Relaxed crystal structures

IrAlGe (F-43m), relaxed in r2SCAN:
{"group": "F-43m", "cell": {"a": 5.857}, "sites": [["Ir", "4a", 0, 0, 0], ["Al", "4c", 0.25, 0.25, 0.25], ["Ge", "4d", 0.75, 0.75, 0.75]]}

WAlGe (C2/c), relaxed in r2SCAN:
{"group": "C2/c", "cell": {"a": 4.832, "b": 8.373, "c": 5.036, "beta": 118}, "sites": [["W", "4e", 0, 0.1258, 0.25], ["Al", "4e", 0, 0.467, 0.25], ["Ge", "4e", 0, 0.7917, 0.25]]}

WAlGe (P3212), relaxed in PBEsol:
{"group": "P3_212", "cell": {"a": 4.803, "c": 6.667}, "sites": [["W", "3a", 0.1625, 0.8375, "2/3"], ["Al", "3a", 0.4997, 0.5003, "2/3"], ["Ge", "3a", 0.8269, 0.1731, "2/3"]]}

SrBeGe (P63/mmc), relaxed in PBEsol:
{"group": "P6_3/mmc", "cell": {"a": 4.048, "c": 9.03}, "sites": [["Sr", "2a", 0, 0, 0], ["Be", "2c", "1/3", "2/3", 0.25], ["Ge", "2d", "1/3", "2/3", 0.75]]}

CaBeGe (P63/mmc), relaxed in r2SCAN:
{"group": "P6_3/mmc", "cell": {"a": 3.992, "c": 8.408}, "sites": [["Ca", "2a", 0, 0, 0], ["Be", "2c", "1/3", "2/3", 0.25], ["Ge", "2d", "1/3", "2/3", 0.75]]}

BaBeGe (P63/mmc), relaxed in PBEsol:
{"group": "P6_3/mmc", "cell": {"a": 4.108, "c": 9.81}, "sites": [["Ba", "2a", 0, 0, 0], ["Be", "2c", "1/3", "2/3", 0.25], ["Ge", "2d", "1/3", "2/3", 0.75]]}

BaBeGe (P63/mmc), relaxed in r2SCAN:
{"group": "P6_3/mmc", "cell": {"a": 4.168, "c": 9.944}, "sites": [["Ba", "2a", 0, 0, 0], ["Be", "2c", "1/3", "2/3", 0.25], ["Ge", "2d", "1/3", "2/3", 0.75]]}

CaBeGe (P-6m2), relaxed in PBEsol:
{"group": "P-6m2", "cell": {"a": 3.922, "c": 4.272}, "sites": [["Ca", "1a", 0, 0, 0], ["Be", "1d", "1/3", "2/3", 0.5], ["Ge", "1f", "2/3", "1/3", 0.5]]}

CaBeGe (P63/mmc), relaxed in PBEsol:
{"group": "P6_3/mmc", "cell": {"a": 3.966, "c": 8.286}, "sites": [["Ca", "2a", 0, 0, 0], ["Be", "2c", "1/3", "2/3", 0.25], ["Ge", "2d", "1/3", "2/3", 0.75]]}

CaBeGe (P63/mmc), relaxed in r2SCAN:
{"group": "P6_3/mmc", "cell": {"a": 3.965, "c": 17.132}, "sites": [["Ca", "2a", 0, 0, 0], ["Ca", "2b", 0, 0, 0.25], ["Be", "4f", "1/3", "2/3", 0.1249], ["Ge", "4f", "1/3", "2/3", 0.6241]]}

CaBeGe (I41md), relaxed in r2SCAN:
{"group": "I4_1md", "cell": {"a": 4.07, "c": 13.889}, "sites": [["Ca", "4a", 0, 0, 0], ["Ge", "4a", 0, 0, 0.5845], ["Be", "4a", 0, 0, 0.4159]]}
